Relaxed structures from a DFT study of Al at the coincidence interface of Mo(110) with N-terminated TiN(111)

They can include metastable forms and reference structures, such as a clean host or a free molecule. Learned potentials proposed many of the starting structures, and made any amorphous part.

A periodic cell (AlMo82N52Ti39), relaxed in r2SCAN with the first 40 atoms held:
174
Lattice="7.2762 2.5725 0 -1.819 12.8626 0 -0.2757 -3.5504 21.373" pbc="T T T"
Ti 0.015 -1.74 17.378
Ti 2.944 -1.738 17.407
Ti 1.447 0.794 17.412
Ti 4.363 0.821 17.388
Ti 2.827 3.326 17.446
Ti 5.783 3.336 17.439
Ti 4.052 11.103 17.44
Ti -0.108 3.313 17.484
Ti 4.223 5.902 17.507
Ti -0.28 8.522 17.497
Ti 1.272 5.947 17.57
Ti 2.655 8.497 17.606
Ti 5.615 8.504 17.551
N -0.018 -0.075 18.58
N 2.939 -0.001 18.638
N 1.364 2.379 18.619
N 4.292 2.438 18.578
N 1.493 -2.5 18.743
N 5.896 0.07 18.739
N 2.763 4.922 18.721
N 5.657 4.893 18.734
N -0.099 4.889 18.769
N 4.308 7.502 18.804
N 2.532 10.395 18.79
N 5.403 10.395 18.83
N 1.118 7.726 18.938
Mo 1.327 3.854 20.045
Mo 0.167 -1.526 20.117
Mo 2.932 -1.48 20.129
Mo 4.039 3.883 20.07
Mo 5.771 6.43 20.092
Mo 2.882 6.502 20.074
Mo -0.609 1.146 20.228
Mo 2.06 1.147 20.243
Mo 4.737 1.131 20.185
Mo -0.511 8.806 20.2
Mo 3.935 11.397 20.162
Mo 0.17 6.25 20.304
Mo 4.79 8.903 20.287
Mo 2.164 9.014 20.381
Mo 1.464 3.441 1.008
Mo 4.179 3.444 1.035
Mo 5.998 6.037 0.966
Mo 0.532 6.058 1.002
Mo 3.249 6.052 0.974
Mo 2.369 8.617 1.018
Mo 5.078 8.636 1.019
Mo 2.339 0.888 1.081
Mo 6.903 3.439 1.056
Mo -0.383 8.594 1.105
Mo -1.292 11.182 1.114
Mo 1.445 11.168 1.132
Mo 4.175 11.156 1.108
Mo 3.267 13.771 1.148
Mo 0.498 2.179 3.274
Mo 3.225 2.177 3.284
Mo 5.965 2.177 3.302
Mo -0.362 4.738 3.266
Mo 2.345 4.749 3.253
Mo 5.058 4.747 3.267
Mo 1.465 7.31 3.284
Mo 4.19 7.314 3.26
Mo 0.533 9.875 3.319
Mo 3.27 9.878 3.311
Mo 6.006 9.874 3.291
Mo -0.399 12.457 3.31
Mo 2.335 12.455 3.323
Mo 5.063 12.461 3.347
Mo 2.304 0.861 5.487
Mo 5.02 0.888 5.549
Mo 1.468 3.45 5.517
Mo 4.165 3.473 5.48
Mo 6.879 3.458 5.498
Mo 0.531 6.024 5.498
Mo 3.268 6.033 5.506
Mo 5.991 6.033 5.495
Mo -0.386 8.589 5.523
Mo 2.353 8.588 5.51
Mo 5.083 8.6 5.503
Mo 1.417 11.149 5.521
Mo -1.307 11.152 5.512
Mo 4.164 11.151 5.515
Mo 1.366 -0.43 7.727
Al 3.224 2.096 7.706
Mo 5.967 2.148 7.706
Mo 0.485 2.183 7.739
Mo 5.105 4.748 7.739
Mo -0.322 4.782 7.713
Mo 2.399 4.777 7.726
Mo 1.49 7.331 7.738
Mo 4.226 7.338 7.731
Mo 2.305 12.379 7.733
Mo -1.256 7.307 7.759
Mo 0.502 9.847 7.771
Mo 3.261 9.864 7.767
Mo 5.02 12.425 7.761
Mo 1.602 0.763 10.044
Mo 4.584 0.837 9.991
Mo 2.825 3.374 10.041
Mo 2.675 8.443 10.045
Mo 5.574 8.439 10.046
Mo -0.217 8.452 10.035
Mo 1.279 11.05 10.03
Mo 4.182 11.044 10.036
Mo -1.599 11.061 10.021
Mo -0.132 3.32 10.065
Mo 5.873 3.305 10.082
Mo 1.215 5.879 10.06
Mo 4.185 5.882 10.074
N 0.102 -0.037 11.279
N 3.064 -0.046 11.27
N 1.383 2.537 11.307
N 4.349 2.549 11.296
N 2.729 5.079 11.336
N 5.693 5.1 11.334
N 1.23 7.609 11.348
N -0.199 10.19 11.316
N 2.701 10.182 11.321
N 5.604 10.171 11.338
N 4.142 12.8 11.279
N -0.216 5.066 11.351
N 4.14 7.62 11.356
Ti 1.529 -0.922 12.517
Ti 2.906 1.672 12.526
Ti 5.861 1.665 12.516
Ti 2.642 11.926 12.527
Ti -0.06 1.68 12.557
Ti 1.323 4.221 12.584
Ti 4.269 4.242 12.569
Ti -0.199 6.771 12.611
Ti 2.727 6.779 12.621
Ti 5.653 6.792 12.607
Ti -1.706 9.341 12.556
Ti 1.228 9.34 12.594
Ti 4.148 9.344 12.602
N 0.066 -1.792 13.726
N 1.463 0.786 13.716
N 4.405 0.788 13.715
N 5.782 3.36 13.73
N 1.181 11.065 13.749
N -0.116 3.367 13.784
N 2.831 3.361 13.755
N 1.273 5.929 13.812
N 4.212 5.932 13.805
N -0.235 8.486 13.794
N 2.69 8.485 13.811
N 5.617 8.498 13.818
N 4.114 11.06 13.77
Ti 0.011 -0.075 14.972
Ti 2.952 -0.085 14.978
Ti 5.878 -0.09 14.996
Ti 1.385 2.48 14.983
Ti 4.339 2.497 14.977
Ti 2.765 5.052 15.031
Ti 5.715 5.052 15.002
Ti -0.285 10.203 15.016
Ti 2.653 10.201 15.042
Ti -0.17 5.054 15.07
Ti 1.239 7.63 15.101
Ti 4.166 7.632 15.092
Ti 5.59 10.204 15.069
N 1.486 -0.924 16.182
N 4.42 -0.924 16.214
N -0.064 1.633 16.209
N 2.884 1.64 16.18
N 5.825 1.647 16.172
N 4.269 4.203 16.237
N -1.74 9.359 16.247
N 1.32 4.205 16.282
N -0.21 6.772 16.339
N 2.722 6.772 16.341
N 5.661 6.77 16.306
N 4.124 9.344 16.335
N 1.203 9.35 16.3

A periodic cell (AlMo82N52Ti39), relaxed in r2SCAN with the first 40 atoms held:
174
Lattice="7.2762 2.5725 0 -1.819 12.8626 0 -0.2757 -3.5504 21.373" pbc="T T T"
Ti 0.015 -1.74 17.378
Ti 2.944 -1.738 17.407
Ti 1.447 0.794 17.412
Ti 4.363 0.821 17.388
Ti 2.827 3.326 17.446
Ti 5.783 3.336 17.439
Ti 4.052 11.103 17.44
Ti -0.108 3.313 17.484
Ti 4.223 5.902 17.507
Ti -0.28 8.522 17.497
Ti 1.272 5.947 17.57
Ti 2.655 8.497 17.606
Ti 5.615 8.504 17.551
N -0.018 -0.075 18.58
N 2.939 -0.001 18.638
N 1.364 2.379 18.619
N 4.292 2.438 18.578
N 1.493 -2.5 18.743
N 5.896 0.07 18.739
N 2.763 4.922 18.721
N 5.657 4.893 18.734
N -0.099 4.889 18.769
N 4.308 7.502 18.804
N 2.532 10.395 18.79
N 5.403 10.395 18.83
N 1.118 7.726 18.938
Mo 1.327 3.854 20.045
Mo 0.167 -1.526 20.117
Mo 2.932 -1.48 20.129
Mo 4.039 3.883 20.07
Mo 5.771 6.43 20.092
Mo 2.882 6.502 20.074
Mo -0.609 1.146 20.228
Mo 2.06 1.147 20.243
Mo 4.737 1.131 20.185
Mo -0.511 8.806 20.2
Mo 3.935 11.397 20.162
Mo 0.17 6.25 20.304
Mo 4.79 8.903 20.287
Mo 2.164 9.014 20.381
Mo 1.456 3.438 1.006
Mo 4.17 3.443 1.044
Mo 6.893 3.442 1.05
Mo 5.988 6.036 0.969
Mo 0.52 6.055 1.011
Mo 3.243 6.056 0.967
Mo 2.36 8.617 1.022
Mo 5.07 8.638 1.012
Mo 2.331 0.886 1.08
Mo -0.388 8.591 1.102
Mo -1.3 11.187 1.123
Mo 1.435 11.162 1.126
Mo 4.163 11.161 1.113
Mo 3.253 13.77 1.145
Mo 0.484 2.175 3.269
Mo 3.209 2.176 3.294
Mo 5.946 2.174 3.305
Mo -0.388 4.742 3.251
Mo 2.327 4.745 3.255
Mo 5.037 4.748 3.266
Mo 1.449 7.306 3.281
Mo 4.176 7.305 3.269
Mo 0.515 9.875 3.324
Mo 3.255 9.874 3.303
Mo 5.986 9.873 3.297
Mo 5.054 12.45 3.334
Mo -0.417 12.456 3.309
Mo 2.306 12.464 3.338
Mo 2.268 0.891 5.545
Mo 6.834 3.438 5.483
Mo 1.412 3.467 5.484
Mo 4.127 3.459 5.487
Mo 0.512 6.023 5.501
Mo 3.236 6.023 5.5
Mo 5.99 6.013 5.521
Mo -0.406 8.583 5.521
Mo 2.327 8.59 5.511
Mo 5.052 8.59 5.499
Mo -1.339 11.148 5.516
Mo 1.405 11.147 5.515
Mo 4.13 11.155 5.524
Mo 3.214 13.724 5.513
Mo 1.356 -0.487 7.713
Al 0.478 2.116 7.722
Mo 5.886 2.146 7.715
Mo 3.231 2.153 7.704
Mo 2.344 4.745 7.736
Mo -0.371 4.774 7.719
Mo 5.006 4.765 7.748
Mo 1.457 7.319 7.742
Mo 4.186 7.337 7.721
Mo -1.284 7.309 7.751
Mo 0.476 9.849 7.772
Mo 3.239 9.86 7.767
Mo 2.244 12.415 7.754
Mo 4.994 12.41 7.768
Mo 1.639 0.82 10.006
Mo 4.564 0.768 10.041
Mo -0.212 8.443 10.04
Mo 2.676 8.437 10.042
Mo 4.183 11.031 10.03
Mo -1.607 11.052 10.021
Mo 1.299 11.052 10.032
Mo 2.906 3.292 10.081
Mo 5.916 3.32 10.06
Mo -0.123 3.358 10.05
Mo 1.258 5.871 10.074
Mo 4.205 5.885 10.07
Mo 5.577 8.438 10.052
N 3.035 -0.056 11.282
N 0.121 -0.038 11.27
N 1.397 2.544 11.312
N 4.419 2.543 11.288
N -0.198 5.065 11.345
N 2.757 5.085 11.348
N 5.713 5.099 11.321
N -0.196 10.19 11.311
N 2.707 10.171 11.328
N 5.609 10.17 11.341
N 4.175 12.777 11.299
N 1.234 7.607 11.356
N 4.146 7.622 11.355
Ti 1.535 -0.919 12.512
Ti -0.033 1.673 12.542
Ti 2.92 1.681 12.529
Ti 5.87 1.656 12.52
Ti 2.656 11.918 12.529
Ti 1.335 4.235 12.588
Ti 4.278 4.247 12.574
Ti -0.194 6.768 12.624
Ti 2.733 6.786 12.615
Ti 5.671 6.78 12.598
Ti -1.693 9.336 12.569
Ti 1.231 9.34 12.592
Ti 4.158 9.339 12.604
N 0.077 -1.793 13.729
N 1.472 0.787 13.717
N 4.41 0.785 13.714
N 5.798 3.361 13.729
N 1.191 11.064 13.749
N -0.106 3.364 13.78
N 2.842 3.362 13.754
N 1.283 5.928 13.815
N 4.224 5.936 13.803
N -0.227 8.482 13.797
N 2.696 8.487 13.816
N 5.624 8.492 13.818
N 4.119 11.056 13.775
Ti 0.016 -0.077 14.974
Ti 2.957 -0.086 14.979
Ti 5.882 -0.087 14.993
Ti 1.393 2.481 14.98
Ti 4.35 2.498 14.979
Ti 2.776 5.049 15.03
Ti 5.725 5.051 15.004
Ti -0.28 10.202 15.018
Ti 2.659 10.196 15.049
Ti -0.164 5.051 15.07
Ti 1.245 7.626 15.099
Ti 4.175 7.632 15.092
Ti 5.594 10.203 15.073
N 1.49 -0.923 16.183
N 4.423 -0.924 16.213
N -0.058 1.632 16.206
N 2.888 1.641 16.179
N 5.828 1.647 16.174
N 4.275 4.204 16.238
N -1.738 9.358 16.249
N 1.324 4.205 16.282
N -0.208 6.77 16.34
N 2.725 6.772 16.341
N 5.665 6.769 16.306
N 1.206 9.349 16.301
N 4.127 9.343 16.337

A periodic cell (AlMo82N52Ti39), relaxed in r2SCAN with the first 40 atoms held:
174
Lattice="7.2762 2.5725 0 -1.819 12.8626 0 -0.2757 -3.5504 21.373" pbc="T T T"
Ti 0.015 -1.74 17.378
Ti 2.944 -1.738 17.407
Ti 1.447 0.794 17.412
Ti 4.363 0.821 17.388
Ti 2.827 3.326 17.446
Ti 5.783 3.336 17.439
Ti 4.052 11.103 17.44
Ti -0.108 3.313 17.484
Ti 4.223 5.902 17.507
Ti -0.28 8.522 17.497
Ti 1.272 5.947 17.57
Ti 2.655 8.497 17.606
Ti 5.615 8.504 17.551
N -0.018 -0.075 18.58
N 2.939 -0.001 18.638
N 1.364 2.379 18.619
N 4.292 2.438 18.578
N 1.493 -2.5 18.743
N 5.896 0.07 18.739
N 2.763 4.922 18.721
N 5.657 4.893 18.734
N -0.099 4.889 18.769
N 4.308 7.502 18.804
N 2.532 10.395 18.79
N 5.403 10.395 18.83
N 1.118 7.726 18.938
Mo 1.327 3.854 20.045
Mo 0.167 -1.526 20.117
Mo 2.932 -1.48 20.129
Mo 4.039 3.883 20.07
Mo 5.771 6.43 20.092
Mo 2.882 6.502 20.074
Mo -0.609 1.146 20.228
Mo 2.06 1.147 20.243
Mo 4.737 1.131 20.185
Mo -0.511 8.806 20.2
Mo 3.935 11.397 20.162
Mo 0.17 6.25 20.304
Mo 4.79 8.903 20.287
Mo 2.164 9.014 20.381
Mo 1.476 3.443 1.006
Mo 4.187 3.446 1.037
Mo 6.912 3.442 1.049
Mo 6.007 6.032 0.973
Mo 0.538 6.054 1.008
Mo 3.262 6.056 0.966
Mo 2.375 8.618 1.021
Mo 5.089 8.636 1.014
Mo 2.35 0.886 1.087
Mo -0.37 8.589 1.1
Mo -1.28 11.184 1.119
Mo 1.453 11.162 1.122
Mo 4.187 11.161 1.113
Mo 3.276 13.772 1.148
Mo 0.522 2.179 3.278
Mo 3.244 2.182 3.293
Mo 5.982 2.179 3.294
Mo -0.347 4.746 3.255
Mo 2.372 4.744 3.267
Mo 5.076 4.752 3.267
Mo 1.486 7.312 3.276
Mo 4.208 7.316 3.263
Mo 0.542 9.886 3.33
Mo 3.288 9.879 3.305
Mo 6.023 9.878 3.298
Mo -0.378 12.46 3.307
Mo 2.354 12.457 3.321
Mo 5.092 12.452 3.33
Mo 2.355 0.883 5.509
Mo 1.465 3.47 5.488
Mo 4.22 3.454 5.516
Mo 6.921 3.47 5.488
Mo 0.562 6.032 5.501
Mo 3.286 6.032 5.504
Mo 6.02 6.037 5.504
Mo -0.35 8.585 5.513
Mo 2.374 8.592 5.509
Mo 5.109 8.597 5.503
Mo -1.315 11.175 5.547
Mo 1.45 11.153 5.516
Mo 4.18 11.152 5.521
Mo 3.24 13.716 5.491
Mo 1.437 -0.434 7.723
Al 5.974 2.082 7.7
Mo 0.577 2.17 7.733
Mo 3.229 2.164 7.719
Mo -0.283 4.783 7.72
Mo 2.441 4.787 7.721
Mo 5.159 4.779 7.738
Mo 1.517 7.329 7.745
Mo 4.259 7.347 7.723
Mo 2.316 12.435 7.742
Mo 5.084 12.384 7.748
Mo -1.233 7.309 7.759
Mo 0.532 9.862 7.764
Mo 3.287 9.859 7.769
Mo 4.534 0.774 10.034
Mo 5.793 3.38 10.04
Mo 2.667 8.445 10.037
Mo 5.569 8.444 10.046
Mo -0.214 8.465 10.038
Mo 4.165 11.042 10.036
Mo -1.605 11.116 9.985
Mo 1.301 11.058 10.022
Mo 1.561 0.755 10.078
Mo -0.157 3.32 10.07
Mo 2.827 3.317 10.068
Mo 1.214 5.877 10.054
Mo 4.148 5.89 10.068
N 0.031 -0.028 11.287
N 3.04 -0.049 11.285
N 1.358 2.542 11.32
N 4.343 2.537 11.3
N 2.713 5.081 11.345
N 5.667 5.089 11.325
N 1.226 7.607 11.346
N 4.136 7.623 11.35
N -0.227 10.218 11.288
N 2.7 10.177 11.324
N 5.601 10.179 11.331
N 4.163 12.8 11.279
N -0.222 5.065 11.353
Ti 1.518 -0.917 12.52
Ti -0.069 1.675 12.547
Ti 2.881 1.679 12.541
Ti 5.847 1.654 12.518
Ti 2.634 11.927 12.524
Ti 1.306 4.236 12.591
Ti 4.256 4.231 12.573
Ti -0.208 6.775 12.611
Ti 2.721 6.781 12.61
Ti 5.649 6.78 12.611
Ti -1.713 9.344 12.555
Ti 1.216 9.345 12.579
Ti 4.146 9.343 12.605
N 0.061 -1.79 13.726
N 1.446 0.786 13.718
N 4.395 0.787 13.717
N 5.772 3.359 13.733
N 1.174 11.065 13.746
N -0.127 3.364 13.787
N 2.82 3.364 13.761
N 1.266 5.934 13.813
N 4.202 5.934 13.803
N -0.24 8.489 13.79
N 2.682 8.49 13.808
N 5.611 8.495 13.812
N 4.104 11.06 13.769
Ti 0.001 -0.075 14.973
Ti 2.947 -0.085 14.977
Ti 5.875 -0.089 14.993
Ti 1.375 2.48 14.982
Ti 4.332 2.497 14.983
Ti 2.758 5.055 15.033
Ti 5.704 5.054 15.003
Ti -0.291 10.201 15.016
Ti 2.648 10.199 15.044
Ti -0.178 5.054 15.07
Ti 1.235 7.631 15.095
Ti 4.161 7.635 15.094
Ti 5.586 10.207 15.066
N 1.482 -0.924 16.181
N 4.417 -0.924 16.212
N -0.069 1.633 16.209
N 2.877 1.64 16.181
N 5.82 1.646 16.174
N 4.266 4.203 16.239
N -1.743 9.359 16.247
N 1.315 4.205 16.283
N -0.212 6.772 16.338
N 2.719 6.774 16.341
N 5.658 6.771 16.306
N 4.122 9.345 16.334
N 1.2 9.351 16.297

A periodic cell (AlMo82N52Ti39), relaxed in r2SCAN with the first 40 atoms held:
174
Lattice="7.2762 2.5725 0 -1.819 12.8626 0 -0.2757 -3.5504 21.373" pbc="T T T"
Ti 0.015 -1.74 17.378
Ti 2.944 -1.738 17.407
Ti 1.447 0.794 17.412
Ti 4.363 0.821 17.388
Ti 2.827 3.326 17.446
Ti 5.783 3.336 17.439
Ti 4.052 11.103 17.44
Ti -0.108 3.313 17.484
Ti 4.223 5.902 17.507
Ti -0.28 8.522 17.497
Ti 1.272 5.947 17.57
Ti 2.655 8.497 17.606
Ti 5.615 8.504 17.551
N -0.018 -0.075 18.58
N 2.939 -0.001 18.638
N 1.364 2.379 18.619
N 4.292 2.438 18.578
N 1.493 -2.5 18.743
N 5.896 0.07 18.739
N 2.763 4.922 18.721
N 5.657 4.893 18.734
N -0.099 4.889 18.769
N 4.308 7.502 18.804
N 2.532 10.395 18.79
N 5.403 10.395 18.83
N 1.118 7.726 18.938
Mo 1.327 3.854 20.045
Mo 0.167 -1.526 20.117
Mo 2.932 -1.48 20.129
Mo 4.039 3.883 20.07
Mo 5.771 6.43 20.092
Mo 2.882 6.502 20.074
Mo -0.609 1.146 20.228
Mo 2.06 1.147 20.243
Mo 4.737 1.131 20.185
Mo -0.511 8.806 20.2
Mo 3.935 11.397 20.162
Mo 0.17 6.25 20.304
Mo 4.79 8.903 20.287
Mo 2.164 9.014 20.381
Mo 1.473 3.441 1.01
Mo 4.185 3.447 1.032
Mo 6.003 6.036 0.966
Mo 0.535 6.057 1.002
Mo 3.255 6.057 0.971
Mo 2.375 8.618 1.016
Mo 5.084 8.642 1.018
Mo 2.346 0.891 1.077
Mo 6.91 3.44 1.052
Mo -0.372 8.593 1.101
Mo -1.283 11.186 1.121
Mo 1.451 11.166 1.135
Mo 4.182 11.161 1.111
Mo 3.272 13.772 1.148
Mo 2.362 4.754 3.246
Mo 0.516 2.183 3.275
Mo 3.244 2.171 3.303
Mo 5.972 2.182 3.297
Mo -0.354 4.752 3.252
Mo 5.073 4.75 3.266
Mo 1.474 7.323 3.292
Mo 4.203 7.322 3.258
Mo 0.554 9.879 3.319
Mo 3.284 9.881 3.306
Mo 6.023 9.879 3.29
Mo -0.388 12.461 3.309
Mo 2.344 12.463 3.326
Mo 5.087 12.453 3.327
Mo 2.341 0.886 5.509
Mo 1.451 3.472 5.483
Mo 4.173 3.473 5.477
Mo 6.899 3.46 5.5
Mo 0.563 6.03 5.491
Mo 3.285 6.034 5.5
Mo 6.007 6.039 5.499
Mo 2.376 8.598 5.509
Mo 5.107 8.6 5.502
Mo 4.164 11.148 5.501
Mo -1.285 11.169 5.491
Mo 1.434 11.16 5.526
Mo 3.273 13.718 5.544
Mo -0.383 8.602 5.552
Mo 1.332 -0.488 7.735
Mo 0.562 2.187 7.733
Mo 3.225 2.155 7.699
Mo 5.902 2.157 7.71
Mo -0.287 4.788 7.709
Mo 2.437 4.793 7.714
Mo 5.148 4.78 7.731
Mo 1.537 7.338 7.744
Mo 4.252 7.359 7.728
Al 5.046 12.413 7.737
Mo -1.193 7.282 7.764
Mo 0.558 9.845 7.775
Mo 3.316 9.912 7.767
Mo 2.241 12.438 7.761
Mo 4.558 0.798 10.038
Mo 2.675 8.447 10.042
Mo 5.56 8.442 10.046
Mo -0.216 8.459 10.026
Mo 4.153 11.048 10.036
Mo -1.612 11.086 10.05
Mo 1.313 11.058 10.033
Mo 1.582 0.761 10.059
Mo -0.168 3.318 10.059
Mo 2.82 3.307 10.058
Mo 5.85 3.303 10.079
Mo 1.215 5.873 10.055
Mo 4.157 5.885 10.059
N 3.038 -0.055 11.289
N 0.063 -0.036 11.296
N 1.353 2.538 11.309
N 4.34 2.55 11.3
N -0.222 5.066 11.349
N 2.721 5.078 11.342
N 5.667 5.1 11.332
N 1.22 7.614 11.331
N -0.191 10.192 11.309
N 2.708 10.181 11.334
N 5.604 10.177 11.334
N 4.15 12.789 11.296
N 4.138 7.617 11.351
Ti 1.502 -0.928 12.491
Ti 2.886 1.678 12.529
Ti 5.84 1.666 12.528
Ti 2.632 11.93 12.545
Ti -0.066 1.677 12.558
Ti 1.312 4.232 12.586
Ti 4.255 4.246 12.571
Ti -0.201 6.772 12.615
Ti 2.719 6.785 12.609
Ti 5.652 6.79 12.609
Ti -1.706 9.341 12.553
Ti 1.218 9.344 12.599
Ti 4.15 9.348 12.592
N 0.062 -1.793 13.728
N 1.452 0.784 13.72
N 4.394 0.788 13.718
N 5.774 3.36 13.734
N 1.177 11.068 13.748
N -0.124 3.364 13.784
N 2.821 3.363 13.759
N 1.27 5.933 13.812
N 4.205 5.937 13.803
N -0.239 8.486 13.793
N 2.688 8.49 13.812
N 5.612 8.498 13.815
N 4.109 11.06 13.773
Ti 0.005 -0.075 14.975
Ti 2.948 -0.085 14.983
Ti 5.877 -0.089 15.001
Ti 1.377 2.487 14.988
Ti 4.332 2.496 14.982
Ti 2.759 5.054 15.03
Ti 5.708 5.051 15.004
Ti -0.283 10.203 15.017
Ti -0.175 5.052 15.068
Ti 1.236 7.63 15.098
Ti 4.162 7.632 15.091
Ti 2.656 10.194 15.055
Ti 5.589 10.204 15.067
N 1.482 -0.924 16.184
N 4.418 -0.925 16.213
N -0.067 1.633 16.209
N 2.878 1.64 16.181
N 5.821 1.647 16.174
N 4.265 4.204 16.238
N -1.74 9.359 16.247
N 1.317 4.207 16.283
N -0.211 6.771 16.339
N 2.72 6.773 16.341
N 5.659 6.77 16.306
N 1.203 9.349 16.301
N 4.126 9.342 16.337

A periodic cell (AlMo82N52Ti39), relaxed in r2SCAN with the first 40 atoms held:
174
Lattice="7.2762 2.5725 0 -1.819 12.8626 0 -0.2757 -3.5504 21.373" pbc="T T T"
Ti 0.015 -1.74 17.378
Ti 2.944 -1.738 17.407
Ti 1.447 0.794 17.412
Ti 4.363 0.821 17.388
Ti 2.827 3.326 17.446
Ti 5.783 3.336 17.439
Ti 4.052 11.103 17.44
Ti -0.108 3.313 17.484
Ti 4.223 5.902 17.507
Ti -0.28 8.522 17.497
Ti 1.272 5.947 17.57
Ti 2.655 8.497 17.606
Ti 5.615 8.504 17.551
N -0.018 -0.075 18.58
N 2.939 -0.001 18.638
N 1.364 2.379 18.619
N 4.292 2.438 18.578
N 1.493 -2.5 18.743
N 5.896 0.07 18.739
N 2.763 4.922 18.721
N 5.657 4.893 18.734
N -0.099 4.889 18.769
N 4.308 7.502 18.804
N 2.532 10.395 18.79
N 5.403 10.395 18.83
N 1.118 7.726 18.938
Mo 1.327 3.854 20.045
Mo 0.167 -1.526 20.117
Mo 2.932 -1.48 20.129
Mo 4.039 3.883 20.07
Mo 5.771 6.43 20.092
Mo 2.882 6.502 20.074
Mo -0.609 1.146 20.228
Mo 2.06 1.147 20.243
Mo 4.737 1.131 20.185
Mo -0.511 8.806 20.2
Mo 3.935 11.397 20.162
Mo 0.17 6.25 20.304
Mo 4.79 8.903 20.287
Mo 2.164 9.014 20.381
Mo 1.473 3.439 1.011
Mo 4.187 3.447 1.034
Mo 6.908 3.444 1.049
Mo 6.004 6.037 0.965
Mo 0.536 6.057 1.003
Mo 3.256 6.054 0.971
Mo 2.373 8.618 1.016
Mo 5.082 8.639 1.017
Mo 2.346 0.889 1.081
Mo -0.374 8.596 1.105
Mo -1.282 11.187 1.121
Mo 1.451 11.166 1.127
Mo 4.181 11.159 1.106
Mo 3.273 13.772 1.153
Mo 0.511 2.183 3.276
Mo 3.241 2.179 3.293
Mo 5.977 2.184 3.303
Mo -0.354 4.748 3.254
Mo 5.079 4.743 3.28
Mo 2.362 4.752 3.252
Mo 1.478 7.315 3.281
Mo 4.203 7.32 3.254
Mo 0.549 9.876 3.316
Mo 3.275 9.889 3.318
Mo 6.016 9.88 3.294
Mo -0.389 12.461 3.303
Mo 2.352 12.46 3.323
Mo 5.086 12.453 3.332
Mo 2.356 0.892 5.49
Mo 6.931 3.446 5.539
Mo 1.455 3.47 5.489
Mo 4.18 3.476 5.482
Mo 0.553 6.031 5.498
Mo 3.282 6.037 5.503
Mo 6.002 6.037 5.498
Mo -0.365 8.588 5.523
Mo 2.376 8.591 5.501
Mo 5.1 8.598 5.499
Mo -1.313 11.144 5.496
Mo 1.411 11.172 5.548
Mo 4.175 11.159 5.522
Mo 3.252 13.737 5.516
Al 1.394 -0.479 7.717
Mo 3.227 2.131 7.698
Mo 5.895 2.146 7.715
Mo 0.542 2.206 7.745
Mo -0.295 4.79 7.709
Mo 2.434 4.788 7.718
Mo 5.13 4.776 7.742
Mo 1.509 7.328 7.741
Mo 4.246 7.35 7.726
Mo 2.321 12.416 7.75
Mo -1.24 7.311 7.762
Mo 0.556 9.823 7.759
Mo 3.291 9.874 7.764
Mo 5.053 12.449 7.76
Mo 4.567 0.787 10.044
Mo 2.67 8.45 10.041
Mo 5.564 8.439 10.038
Mo -0.221 8.461 10.042
Mo 4.187 11.039 10.031
Mo -1.643 11.066 10.025
Mo 1.289 11.073 9.994
Mo 1.566 0.802 10.069
Mo -0.156 3.317 10.069
Mo 2.83 3.317 10.055
Mo 5.855 3.313 10.079
Mo 1.213 5.875 10.054
Mo 4.163 5.887 10.063
N 3.038 -0.056 11.281
N 0.072 -0.044 11.294
N 1.362 2.539 11.313
N 4.344 2.546 11.298
N -0.222 5.071 11.349
N 2.722 5.082 11.342
N 5.669 5.103 11.334
N 1.227 7.608 11.343
N -0.201 10.208 11.303
N 2.683 10.198 11.302
N 5.605 10.17 11.335
N 4.159 12.785 11.305
N 4.137 7.622 11.352
Ti 1.522 -0.928 12.521
Ti 2.886 1.668 12.508
Ti 5.845 1.664 12.524
Ti 2.636 11.929 12.541
Ti -0.069 1.675 12.558
Ti 1.318 4.221 12.588
Ti 4.256 4.246 12.574
Ti -0.203 6.774 12.617
Ti 2.72 6.786 12.613
Ti 5.65 6.791 12.605
Ti -1.704 9.345 12.551
Ti 1.224 9.342 12.587
Ti 4.143 9.347 12.595
N 0.063 -1.793 13.731
N 1.454 0.786 13.717
N 4.396 0.789 13.716
N 5.775 3.361 13.734
N 1.178 11.066 13.749
N -0.124 3.366 13.784
N 2.823 3.362 13.76
N 1.269 5.929 13.809
N 4.205 5.936 13.804
N -0.239 8.487 13.793
N 2.687 8.489 13.811
N 5.612 8.5 13.814
N 4.109 11.06 13.771
Ti 0.005 -0.074 14.977
Ti 2.948 -0.083 14.98
Ti 5.88 -0.093 14.999
Ti 1.379 2.482 14.982
Ti 4.334 2.496 14.98
Ti 2.76 5.06 15.037
Ti 5.707 5.055 15.004
Ti -0.284 10.201 15.017
Ti 2.649 10.199 15.045
Ti -0.174 5.053 15.07
Ti 1.237 7.631 15.096
Ti 4.163 7.634 15.087
Ti 5.587 10.203 15.07
N 1.483 -0.924 16.182
N 4.419 -0.924 16.213
N -0.067 1.633 16.209
N 2.879 1.64 16.181
N 5.821 1.646 16.173
N 4.266 4.203 16.238
N -1.739 9.358 16.248
N 1.317 4.207 16.282
N -0.211 6.772 16.338
N 2.721 6.774 16.342
N 5.658 6.772 16.306
N 1.202 9.349 16.301
N 4.122 9.344 16.334
